Relaxed structures from a DFT study of SiH3Cl adsorbed on Ni-terminated δ-Ni2Si(100) (axes b < a < c)

They can include metastable forms and reference structures, such as a clean host or a free molecule. Learned potentials proposed many of the starting structures, and made any amorphous part.

A slab (ClH3Ni48Si25), relaxed in rev-vdW-DF2 with the first 32 atoms held:
77
Lattice="10.2355 0 0 -0.551 10.2207 0 0 0 22.5" pbc="T T F"
Ni 0.311 1.679 6
Ni 7.85 4.234 6
Ni 5.154 6.789 6
Ni 2.457 9.344 6
Ni 4.737 0.949 6.646
Ni 2.041 3.504 6.646
Ni 9.58 6.059 6.646
Ni 6.883 8.614 6.646
Si 9.008 0.055 6.872
Si 6.311 2.61 6.872
Si 3.615 5.165 6.872
Si 0.918 7.72 6.872
Si 2.542 1.332 7.232
Si -0.155 3.887 7.232
Si 7.384 6.443 7.232
Si 4.687 8.998 7.232
Ni 8.507 2.226 7.459
Ni 5.81 4.782 7.459
Ni 3.114 7.337 7.459
Ni 0.417 9.892 7.459
Ni 6.777 0.401 8.104
Ni 4.081 2.956 8.104
Ni 1.384 5.511 8.104
Ni 8.923 8.067 8.104
Ni 0.762 2.154 8.508
Ni 8.3 4.709 8.508
Ni 5.604 7.264 8.508
Ni 2.907 9.819 8.508
Ni 9.268 0.329 9.154
Ni 6.571 2.884 9.154
Ni 3.874 5.439 9.154
Ni 1.178 7.994 9.154
Si 4.981 1.22 9.281
Si 7.153 8.88 9.318
Si 2.29 3.783 9.373
Si 9.846 6.329 9.365
Si 8.76 2.492 9.697
Si 6.039 5.028 9.776
Si 3.345 7.582 9.788
Si 0.631 10.145 9.808
Ni 2.755 1.573 9.939
Ni 7.623 6.684 9.932
Ni 4.945 9.261 9.895
Ni 0.087 4.136 9.966
Ni 4.436 3.423 10.549
Ni 1.807 5.955 10.539
Ni 9.364 8.486 10.535
Ni 7.315 0.876 10.621
Ni 7.909 4.191 11.035
Ni 5.203 6.858 11.035
Ni 0.16 1.73 11.136
Ni 2.499 9.376 11.051
Ni 4.726 0.91 11.492
Ni 6.883 8.618 11.542
Ni 2.016 3.422 11.621
Ni 9.541 6.025 11.599
Si 6.274 2.566 11.864
Si 8.95 0.038 12.238
Ni 5.8 4.786 12.159
Ni 3.093 7.288 12.222
Si 4.671 8.966 12.21
Ni 0.406 9.873 12.21
Si 2.579 1.305 12.29
Si -0.192 3.849 12.304
Si 3.534 5.06 12.258
Si 7.373 6.452 12.266
Si 0.852 7.646 12.281
Ni 8.403 2.278 12.746
Ni 1.343 5.458 12.886
Ni 8.886 8.065 12.889
Ni 6.713 0.345 12.961
Ni 4.174 2.903 12.957
H 8.369 2.926 14.182
H 6.337 0.194 14.457
Si 7.158 1.744 14.603
Cl 5.372 2.932 15.037
H 7.662 1.532 15.985

A slab (ClH3Ni48Si25), relaxed in rev-vdW-DF2 with the first 32 atoms held:
77
Lattice="10.2355 0 0 -0.551 10.2207 0 0 0 22.5" pbc="T T F"
Ni 0.311 1.679 6
Ni 7.85 4.234 6
Ni 5.154 6.789 6
Ni 2.457 9.344 6
Ni 4.737 0.949 6.646
Ni 2.041 3.504 6.646
Ni 9.58 6.059 6.646
Ni 6.883 8.614 6.646
Si 9.008 0.055 6.872
Si 6.311 2.61 6.872
Si 3.615 5.165 6.872
Si 0.918 7.72 6.872
Si 2.542 1.332 7.232
Si -0.155 3.887 7.232
Si 7.384 6.443 7.232
Si 4.687 8.998 7.232
Ni 8.507 2.226 7.459
Ni 5.81 4.782 7.459
Ni 3.114 7.337 7.459
Ni 0.417 9.892 7.459
Ni 6.777 0.401 8.104
Ni 4.081 2.956 8.104
Ni 1.384 5.511 8.104
Ni 8.923 8.067 8.104
Ni 0.762 2.154 8.508
Ni 8.3 4.709 8.508
Ni 5.604 7.264 8.508
Ni 2.907 9.819 8.508
Ni 9.268 0.329 9.154
Ni 6.571 2.884 9.154
Ni 3.874 5.439 9.154
Ni 1.178 7.994 9.154
Si 4.99 1.216 9.248
Si 9.84 6.334 9.343
Si 2.295 3.785 9.358
Si 7.15 8.884 9.358
Si 8.737 2.458 9.786
Si 6.029 5.024 9.786
Si 3.336 7.565 9.796
Si 0.633 10.127 9.796
Ni 2.768 1.577 9.9
Ni 0.079 4.137 9.93
Ni 7.62 6.689 9.93
Ni 4.92 9.237 9.9
Ni 1.798 5.95 10.545
Ni 9.339 8.503 10.545
Ni 7.21 0.803 10.569
Ni 4.458 3.41 10.569
Ni 0.364 1.737 11.033
Ni 7.896 4.282 11.039
Ni 5.209 6.845 11.033
Ni 2.456 9.343 11.086
Ni 4.705 0.914 11.43
Ni 2.045 3.459 11.601
Ni 9.569 6.048 11.572
Ni 6.838 8.616 11.601
Si 6.304 2.602 11.963
Si 2.529 1.279 12.211
Ni 8.514 2.195 12.218
Ni 5.779 4.787 12.218
Ni 3.112 7.255 12.241
Si 4.635 8.983 12.211
Ni 0.336 9.886 12.241
Si -0.161 3.88 12.256
Si 7.377 6.436 12.256
Si 0.873 7.673 12.274
Si 3.54 5.021 12.362
Si 8.317 10.194 12.362
Ni 1.34 5.482 12.906
Ni 8.896 8.021 12.906
Ni 6.593 0.481 12.954
Ni 4.17 2.777 12.954
H 6.65 0.355 14.469
H 4.04 2.828 14.469
Si 5.282 1.524 14.564
Cl 4.019 0.191 15.578
H 6.007 2.289 15.617

A slab (ClH3Ni48Si25), relaxed in rev-vdW-DF2 with the first 32 atoms held:
77
Lattice="10.2355 0 0 -0.551 10.2207 0 0 0 22.5" pbc="T T F"
Ni 0.311 1.679 6
Ni 7.85 4.234 6
Ni 5.154 6.789 6
Ni 2.457 9.344 6
Ni 4.737 0.949 6.646
Ni 2.041 3.504 6.646
Ni 9.58 6.059 6.646
Ni 6.883 8.614 6.646
Si 9.008 0.055 6.872
Si 6.311 2.61 6.872
Si 3.615 5.165 6.872
Si 0.918 7.72 6.872
Si 2.542 1.332 7.232
Si -0.155 3.887 7.232
Si 7.384 6.443 7.232
Si 4.687 8.998 7.232
Ni 8.507 2.226 7.459
Ni 5.81 4.782 7.459
Ni 3.114 7.337 7.459
Ni 0.417 9.892 7.459
Ni 6.777 0.401 8.104
Ni 4.081 2.956 8.104
Ni 1.384 5.511 8.104
Ni 8.923 8.067 8.104
Ni 0.762 2.154 8.508
Ni 8.3 4.709 8.508
Ni 5.604 7.264 8.508
Ni 2.907 9.819 8.508
Ni 9.268 0.329 9.154
Ni 6.571 2.884 9.154
Ni 3.874 5.439 9.154
Ni 1.178 7.994 9.154
Si 2.307 3.773 9.32
Si 9.832 6.336 9.309
Si 5.003 1.22 9.359
Si 7.137 8.893 9.361
Si 3.359 7.595 9.718
Si 8.74 2.471 9.79
Si 6.032 5.025 9.795
Si 0.646 10.133 9.787
Ni 2.776 1.571 9.929
Ni 0.099 4.153 9.906
Ni 7.606 6.687 9.93
Ni 4.924 9.247 9.945
Ni 7.2 0.845 10.539
Ni 4.516 3.37 10.531
Ni 9.303 8.529 10.534
Ni 1.89 6.018 10.638
Ni 0.352 1.732 11.046
Ni 7.891 4.269 11.049
Ni 5.067 6.821 11.077
Ni 2.496 9.281 11.057
Ni 2.018 3.5 11.543
Ni 9.569 6.025 11.527
Ni 4.685 0.905 11.59
Ni 6.841 8.55 11.595
Si 0.868 7.661 12.062
Ni 8.479 2.188 12.225
Si -0.173 3.867 12.229
Ni 5.788 4.745 12.207
Si 3.553 5.114 12.171
Ni 0.384 9.874 12.195
Si 2.513 1.323 12.258
Si 6.234 2.523 12.283
Si 7.38 6.405 12.264
Si 4.654 8.962 12.274
Si 8.371 10.183 12.277
Ni 3.086 7.336 12.67
Ni 6.728 0.348 12.888
Ni 4.028 2.936 12.881
Ni 8.923 8.002 12.884
Ni 1.334 5.473 12.994
H 3.44 7.822 14.099
H 1.132 5.302 14.53
Si 2.223 6.651 14.683
Cl 0.947 8 15.653
H 3.093 6.093 15.752

A slab (ClH3Ni48Si25), relaxed in rev-vdW-DF2 with the first 32 atoms held:
77
Lattice="10.2355 0 0 -0.551 10.2207 0 0 0 22.5" pbc="T T F"
Ni 0.311 1.679 6
Ni 7.85 4.234 6
Ni 5.154 6.789 6
Ni 2.457 9.344 6
Ni 4.737 0.949 6.646
Ni 2.041 3.504 6.646
Ni 9.58 6.059 6.646
Ni 6.883 8.614 6.646
Si 9.008 0.055 6.872
Si 6.311 2.61 6.872
Si 3.615 5.165 6.872
Si 0.918 7.72 6.872
Si 2.542 1.332 7.232
Si -0.155 3.887 7.232
Si 7.384 6.443 7.232
Si 4.687 8.998 7.232
Ni 8.507 2.226 7.459
Ni 5.81 4.782 7.459
Ni 3.114 7.337 7.459
Ni 0.417 9.892 7.459
Ni 6.777 0.401 8.104
Ni 4.081 2.956 8.104
Ni 1.384 5.511 8.104
Ni 8.923 8.067 8.104
Ni 0.762 2.154 8.508
Ni 8.3 4.709 8.508
Ni 5.604 7.264 8.508
Ni 2.907 9.819 8.508
Ni 9.268 0.329 9.154
Ni 6.571 2.884 9.154
Ni 3.874 5.439 9.154
Ni 1.178 7.994 9.154
Si 4.998 1.224 9.342
Si 9.833 6.326 9.253
Si 2.307 3.773 9.357
Si 7.137 8.895 9.357
Si 8.73 2.454 9.796
Si 6.026 5.017 9.796
Si 3.345 7.568 9.786
Si 0.636 10.135 9.786
Ni 2.779 1.579 9.928
Ni 0.077 4.126 9.903
Ni 7.61 6.687 9.903
Ni 4.921 9.248 9.928
Ni 7.191 0.84 10.545
Ni 4.497 3.393 10.545
Ni 1.82 5.911 10.569
Ni 9.299 8.523 10.569
Ni 0.369 1.736 11.034
Ni 5.208 6.85 11.034
Ni 2.504 9.394 11.038
Ni 7.845 4.229 11.083
Ni 9.541 6.019 11.436
Ni 4.729 0.94 11.571
Ni 1.998 3.506 11.6
Ni 6.888 8.571 11.6
Si 0.908 7.71 11.943
Ni 8.507 2.145 12.239
Si -0.205 3.874 12.218
Ni 5.729 4.778 12.239
Si 7.374 6.392 12.218
Ni 3.121 7.308 12.219
Ni 0.388 9.897 12.219
Si 2.537 1.326 12.255
Si 6.269 2.565 12.273
Si 4.681 8.993 12.255
Si 3.473 5.084 12.366
Si 8.384 10.13 12.366
Ni 6.734 0.373 12.906
Ni 4.055 2.912 12.906
Ni 1.202 5.595 12.954
Ni 9.016 7.889 12.954
H 1.256 5.464 14.47
H 8.882 7.936 14.47
Si -0.065 6.682 14.569
H 9.333 5.799 15.429
Cl 1.075 7.887 15.847

A slab (ClH3Ni48Si25), relaxed in rev-vdW-DF2 with the first 32 atoms held:
77
Lattice="10.2355 0 0 -0.551 10.2207 0 0 0 22.5" pbc="T T F"
Ni 0.311 1.679 6
Ni 7.85 4.234 6
Ni 5.154 6.789 6
Ni 2.457 9.344 6
Ni 4.737 0.949 6.646
Ni 2.041 3.504 6.646
Ni 9.58 6.059 6.646
Ni 6.883 8.614 6.646
Si 9.008 0.055 6.872
Si 6.311 2.61 6.872
Si 3.615 5.165 6.872
Si 0.918 7.72 6.872
Si 2.542 1.332 7.232
Si -0.155 3.887 7.232
Si 7.384 6.443 7.232
Si 4.687 8.998 7.232
Ni 8.507 2.226 7.459
Ni 5.81 4.782 7.459
Ni 3.114 7.337 7.459
Ni 0.417 9.892 7.459
Ni 6.777 0.401 8.104
Ni 4.081 2.956 8.104
Ni 1.384 5.511 8.104
Ni 8.923 8.067 8.104
Ni 0.762 2.154 8.508
Ni 8.3 4.709 8.508
Ni 5.604 7.264 8.508
Ni 2.907 9.819 8.508
Ni 9.268 0.329 9.154
Ni 6.571 2.884 9.154
Ni 3.874 5.439 9.154
Ni 1.178 7.994 9.154
Si 2.28 3.771 9.238
Si 5.008 1.216 9.339
Si 9.832 6.338 9.384
Si 7.149 8.888 9.359
Si 6.06 5.039 9.721
Si 8.714 2.474 9.811
Si 3.34 7.585 9.779
Si 0.648 10.127 9.794
Ni 2.793 1.589 9.895
Ni 0.051 4.123 9.932
Ni 4.931 9.245 9.928
Ni 7.628 6.691 9.953
Ni 7.203 0.833 10.544
Ni 9.337 8.507 10.541
Ni 4.617 3.395 10.614
Ni 1.733 5.979 10.555
Ni 5.227 6.792 11.024
Ni 2.526 9.414 11.028
Ni 0.317 1.668 11.078
Ni 7.739 4.287 11.118
Ni 2.008 3.461 11.421
Ni 4.719 0.965 11.577
Ni 9.582 5.96 11.64
Ni 6.865 8.597 11.592
Si 3.619 5.149 11.771
Si 2.488 1.288 12.194
Ni 8.455 2.217 12.232
Ni 3.102 7.343 12.173
Ni 0.418 9.791 12.233
Si 6.202 2.594 12.309
Si -0.123 3.823 12.278
Si 7.371 6.419 12.276
Si 0.85 7.551 12.33
Si 4.684 9.002 12.261
Si 8.415 10.218 12.287
Ni 5.733 4.835 12.631
Ni 6.749 0.388 12.899
Ni 3.891 2.974 12.93
Ni 8.891 8.019 12.892
Ni 1.595 5.331 12.98
H 3.907 2.737 14.434
H 1.882 5.689 14.449
Si 3.034 4.336 14.504
Cl 4.859 5.472 14.903
H 2.573 3.966 15.873
